Relaxed structures: P63/mmc Ru(0001) on P42/mnm SnO2(110)

10 cells of Ru(0001) on 3 of SnO2(110), with [5-4-10] along [1-11]; the film is strained by +4.3% and −1.8% in the plane and −0.3% along its normal. The learned potential PET-MAD placed the film on the substrate, for up to three pairs of terminations. DFT then relaxed up to 6 Å on each side of the interface, with the rest of the substrate held and the rest of the film rigid, and the same atoms of each slab alone.

The interface (O72Ru60Sn36), relaxed in r2SCAN+rVV10:
168
Lattice="3.2048 6.7203 0 -6.4097 6.7203 0 0 0 44.8" pbc="T T F"
O -0.001 0 6.614
O -3.206 6.721 6.614
O -0.001 6.721 6.614
O -1.602 2.111 7.787
O -1.603 4.6 7.784
O 1.602 4.6 7.784
Sn -4.808 6.716 7.779
Sn -1.603 6.716 7.779
Sn 1.602 6.716 7.779
O -4.807 8.831 7.787
O -1.602 8.831 7.787
O -1.603 11.32 7.784
Sn -0.001 3.356 8.049
Sn -3.206 10.076 8.049
Sn -0.001 10.076 8.049
O -3.203 6.716 9.227
O 0.001 6.716 9.227
O -3.203 13.437 9.227
O 0 3.359 10.042
O -3.205 10.08 10.042
O 0 10.08 10.042
O -4.807 5.403 11.321
O -1.603 5.403 11.321
O 1.602 5.403 11.321
Sn -3.205 6.718 11.273
Sn 0 6.718 11.273
O -4.807 8.033 11.32
O -1.602 8.033 11.32
O 1.603 8.033 11.32
Sn -3.205 13.438 11.273
Sn -1.603 3.358 11.362
Sn 1.602 3.358 11.362
Sn -1.603 10.078 11.362
O -3.205 3.36 12.619
O 0 3.36 12.619
O -3.205 10.08 12.619
O 0 0 13.367
O -3.205 6.72 13.367
O 0 6.72 13.367
O -1.602 2.054 14.673
Sn -3.205 3.36 14.673
Sn 0 3.36 14.673
O -1.602 4.666 14.673
O 1.602 4.666 14.673
Sn -4.807 6.72 14.673
Sn -1.602 6.72 14.673
Sn 1.602 6.72 14.673
O -4.807 8.774 14.673
O -1.602 8.774 14.673
Sn -3.205 10.08 14.673
O -1.602 11.386 14.673
O 0 0 15.979
O -3.205 6.72 15.979
O 0 6.72 15.979
O -3.205 3.36 16.727
O 0 3.36 16.727
O -3.205 10.08 16.727
Sn 0 0 18.033
Sn -1.602 3.36 18.033
Sn 1.602 3.36 18.033
O -4.807 5.414 18.033
O -1.602 5.414 18.033
O 1.602 5.414 18.033
Sn -3.205 6.72 18.033
Sn 0 6.72 18.033
O -4.807 8.026 18.033
O -1.602 8.026 18.033
O 1.602 8.026 18.033
Sn -1.602 10.08 18.033
O -3.205 3.36 19.339
O 0 3.36 19.339
O -3.205 10.08 19.339
O 0 0 20.087
O -3.205 6.72 20.087
O 0 6.72 20.087
Sn -3.202 3.36 21.336
Sn -3.207 10.082 21.336
O -1.6 2.053 21.39
Sn 0 3.362 21.352
O -1.599 4.666 21.377
O 1.601 4.668 21.383
Sn -4.816 6.717 21.415
Sn -1.593 6.724 21.42
O -4.811 8.776 21.385
O -1.601 8.778 21.386
O -1.604 11.383 21.379
Sn 1.603 6.72 21.476
O -3.211 6.718 22.748
O -6.374 6.712 22.786
O -0.029 6.718 22.782
O -3.191 3.42 23.347
O -3.217 10.057 23.346
O -0.003 3.365 23.386
Sn -1.607 3.361 24.624
Sn 1.601 3.374 24.62
O 1.568 5.383 24.647
O 1.633 8.069 24.65
Sn -1.6 10.09 24.564
O -1.631 8.047 24.732
O -4.754 5.411 24.827
Sn -3.2 6.744 24.822
O -1.625 5.379 24.96
Sn 3.177 6.691 24.951
Sn 0.02 6.758 24.953
O -4.801 8.075 24.955
O -0.04 9.982 25.872
O -3.167 10.15 25.86
O -0.006 3.381 26.024
Ru -1.564 5.081 27.741
Ru -4.17 5.679 27.718
Ru 2.904 6.41 27.726
Ru 0.32 6.971 27.729
Ru -2.229 7.656 27.706
Ru -4.77 8.27 27.732
Ru -0.858 2.349 27.764
Ru 0.919 4.315 27.783
Ru -0.272 9.707 27.81
Ru -2.898 10.403 27.794
Ru -2.655 6.174 29.733
Ru -5.218 6.806 29.744
Ru -3.268 8.836 29.746
Ru 0.579 2.773 29.783
Ru -1.987 3.475 29.768
Ru -0.083 5.503 29.772
Ru 1.838 7.51 29.773
Ru -0.72 8.149 29.781
Ru -1.366 10.86 29.784
Ru -3.933 11.561 29.776
Ru -0.931 2.347 31.892
Ru 0.994 4.36 31.889
Ru -1.577 5.032 31.896
Ru -4.139 5.696 31.888
Ru 2.91 6.373 31.898
Ru 0.357 7.046 31.893
Ru -2.215 7.719 31.894
Ru -4.77 8.38 31.89
Ru -0.285 9.732 31.894
Ru -2.85 10.411 31.898
Ru 0.571 2.807 34.007
Ru -1.993 3.479 34.007
Ru -0.07 5.495 34.007
Ru -2.634 6.167 34.007
Ru -5.198 6.839 34.007
Ru 1.853 7.511 34.007
Ru -0.711 8.183 34.007
Ru -3.275 8.855 34.007
Ru -1.352 10.871 34.007
Ru -3.916 11.543 34.007
Ru -0.923 2.339 36.147
Ru 1 4.355 36.147
Ru -1.564 5.027 36.147
Ru -4.128 5.699 36.147
Ru 2.923 6.371 36.147
Ru 0.359 7.043 36.147
Ru -2.205 7.715 36.147
Ru -4.769 8.387 36.147
Ru -0.282 9.732 36.147
Ru -2.846 10.403 36.147
Ru 0.578 2.828 38.191
Ru -1.986 3.5 38.191
Ru -0.063 5.516 38.191
Ru -2.627 6.188 38.191
Ru -5.191 6.86 38.191
Ru 1.86 7.532 38.191
Ru -0.704 8.204 38.191
Ru -3.268 8.876 38.191
Ru -1.345 10.892 38.191
Ru -3.909 11.564 38.191

The strained slab of P63/mmc Ru(0001) alone (Ru60), relaxed in r2SCAN+rVV10:
60
Lattice="3.2048 6.7203 0 -6.4097 6.7203 0 0 0 24" pbc="T T F"
Ru -0.934 2.343 6.8
Ru 0.989 4.359 6.8
Ru -1.575 5.031 6.8
Ru -4.139 5.703 6.8
Ru 2.911 6.375 6.8
Ru 0.348 7.047 6.8
Ru -2.216 7.719 6.8
Ru -4.78 8.391 6.8
Ru -0.293 9.735 6.8
Ru -2.857 10.407 6.8
Ru 0.564 2.813 8.815
Ru -2 3.485 8.815
Ru -0.077 5.501 8.815
Ru -2.641 6.173 8.815
Ru -5.205 6.845 8.815
Ru 1.846 7.517 8.815
Ru -0.718 8.189 8.815
Ru -3.282 8.861 8.815
Ru -1.359 10.877 8.815
Ru -3.923 11.55 8.815
Ru -0.929 2.356 10.944
Ru 0.994 4.372 10.944
Ru -1.57 5.044 10.944
Ru -4.134 5.716 10.944
Ru 2.917 6.388 10.944
Ru 0.353 7.06 10.944
Ru -2.211 7.732 10.944
Ru -4.775 8.404 10.944
Ru -0.288 9.748 10.944
Ru -2.852 10.42 10.944
Ru 0.566 2.815 13.052
Ru -1.998 3.487 13.052
Ru -0.075 5.503 13.052
Ru -2.639 6.175 13.052
Ru -5.203 6.847 13.052
Ru 1.848 7.519 13.052
Ru -0.716 8.191 13.052
Ru -3.28 8.864 13.052
Ru -1.357 10.879 13.052
Ru -3.921 11.552 13.052
Ru -0.928 2.348 15.192
Ru 0.995 4.364 15.192
Ru -1.569 5.036 15.192
Ru -4.133 5.708 15.192
Ru 2.917 6.38 15.192
Ru 0.354 7.052 15.192
Ru -2.21 7.724 15.192
Ru -4.774 8.396 15.192
Ru -0.287 9.74 15.192
Ru -2.851 10.412 15.192
Ru 0.573 2.837 17.236
Ru -1.991 3.508 17.236
Ru -0.068 5.525 17.236
Ru -2.632 6.197 17.236
Ru -5.196 6.869 17.236
Ru 1.855 7.541 17.236
Ru -0.709 8.213 17.236
Ru -3.273 8.885 17.236
Ru -1.35 10.901 17.236
Ru -3.914 11.573 17.236
